Relaxed crystal structures

Ag2CdS2 (P21/c), relaxed in r2SCAN+rVV10:
{"group": "P2_1/c", "cell": {"a": 4.044, "b": 7.696, "c": 7.125, "beta": 114.13}, "sites": [["Ag", "4e", 0.3634, 0.1328, 0.6004], ["Cd", "2a", 0, 0, 0], ["S", "4e", 0.1951, 0.6339, 0.251]]}
